Relaxed structures: P-4m2 CdZnTe2(100) [zincblende (110)] on F-43m BP(110)

1 cell of CdZnTe2(100) on 2 of BP(110), with [010] along [001]; the film is strained by +2.2% and +0.3% in the plane and −0.7% along its normal. The learned potential PET-MAD placed the film on the substrate, for up to three pairs of terminations. DFT then relaxed up to 6 Å on each side of the interface, with the rest of the substrate held and the rest of the film rigid, and the same atoms of each slab alone.

The strained slab of P-4m2 CdZnTe2(100) [zincblende (110)] alone (5 Cd, 10 Te and 5 Zn atoms), relaxed in r2SCAN+rVV10:
20
Lattice="0 4.527 0 -6.4021 0 0 0 0 33.6" pbc="T T F"
Te -3.265 0.641 6.734
Zn -2.163 2.903 7.511
Cd -4.894 0.634 9.028
Te -0.196 2.898 9.221
Te -3.184 0.625 11.32
Zn -1.738 2.888 11.389
Cd -4.917 0.618 13.549
Te -0.215 2.882 13.546
Te -3.15 0.62 15.747
Zn -1.708 2.884 15.748
Cd -4.917 0.618 17.95
Te -0.215 2.882 17.947
Te -3.15 0.62 20.148
Zn -1.708 2.884 20.149
Te -0.215 2.882 22.348
Cd -4.917 0.618 22.35
Te -3.134 0.628 24.544
Zn -1.679 2.89 24.59
Cd -5.375 0.629 26.168
Te -0.386 2.892 26.866

The interface (28 B, 5 Cd, 28 P, 10 Te and 5 Zn atoms), relaxed in r2SCAN+rVV10:
76
Lattice="0 4.527 0 -6.4021 0 0 0 0 57.6" pbc="T T F"
P -3.201 1.087 7.231
P 0 1.087 7.231
B -4.801 2.029 7.702
B -1.599 2.029 7.702
B -3.201 0.004 8.95
B 0 0.004 8.95
P -4.801 3.427 8.973
P -1.6 3.427 8.973
P -6.401 1.128 10.57
P -3.2 1.128 10.57
B -4.801 2.262 10.583
B -1.599 2.262 10.583
B -3.201 0 12.177
B 0 0 12.177
P -4.802 3.395 12.177
P -1.601 3.395 12.177
P -3.201 1.132 13.777
P 0 1.132 13.777
B -4.802 2.264 13.777
B -1.601 2.264 13.777
B -3.201 0 15.378
B 0 0 15.378
P -4.802 3.395 15.378
P -1.601 3.395 15.378
P -3.201 1.132 16.978
P 0 1.132 16.978
B -4.802 2.264 16.978
B -1.601 2.264 16.978
B -3.201 0 18.579
B 0 0 18.579
P -4.802 3.395 18.579
P -1.601 3.395 18.579
P -3.201 1.132 20.179
P 0 1.132 20.179
B -4.802 2.264 20.179
B -1.601 2.264 20.179
B -3.201 0 21.78
B 0 0 21.78
P -4.802 3.395 21.78
P -1.601 3.395 21.78
P -3.202 1.137 23.378
P 0 1.132 23.392
B -4.805 2.266 23.378
B -1.598 2.267 23.381
B -0.002 0.005 25.006
P -4.808 3.393 24.983
P -1.593 3.397 24.987
B -3.199 4.514 24.965
P -0.015 1.137 26.64
P -3.183 1.172 26.559
B -4.807 2.237 26.563
B -1.599 2.278 26.584
B -3.146 4.306 27.822
P -4.774 3.393 28.157
B -0.025 4.449 28.165
P -1.613 3.313 28.305
Te -6.288 0.593 30.486
Cd -4.604 2.777 30.595
Zn -1.471 0.57 32.584
Te -2.833 2.836 32.664
Te -6.329 0.591 34.773
Cd -4.655 2.857 34.813
Zn -1.417 0.596 36.984
Te -2.859 2.859 36.983
Te -6.326 0.595 39.183
Cd -4.626 2.857 39.185
Zn -1.417 0.596 41.385
Te -2.859 2.859 41.384
Te -6.326 0.595 43.584
Cd -4.626 2.857 43.586
Zn -1.417 0.596 45.786
Te -2.859 2.859 45.785
Te -6.265 0.605 47.93
Cd -4.55 2.869 48.082
Zn -1.836 0.61 49.632
Te -2.942 2.873 50.396

The strained slab of P-4m2 CdZnTe2(100) [zincblende (110)] alone (5 Cd, 10 Te and 5 Zn atoms), relaxed in r2SCAN+rVV10:
20
Lattice="0 4.527 0 -6.4021 0 0 0 0 33.6" pbc="T T F"
Te -0.104 0.624 6.736
Cd -5.095 2.889 7.444
Zn -1.405 0.623 9.004
Te -2.856 2.888 9.071
Te -6.33 0.615 11.242
Cd -4.625 2.877 11.283
Zn -1.404 0.607 13.452
Te -2.846 2.87 13.451
Te -6.313 0.605 15.651
Cd -4.613 2.867 15.653
Zn -1.404 0.607 17.853
Te -2.846 2.87 17.852
Te -6.313 0.605 20.052
Cd -4.613 2.867 20.054
Zn -1.404 0.607 22.253
Te -2.846 2.87 22.253
Te -6.251 0.616 24.398
Cd -4.537 2.88 24.549
Zn -1.822 0.62 26.099
Te -2.928 2.884 26.864
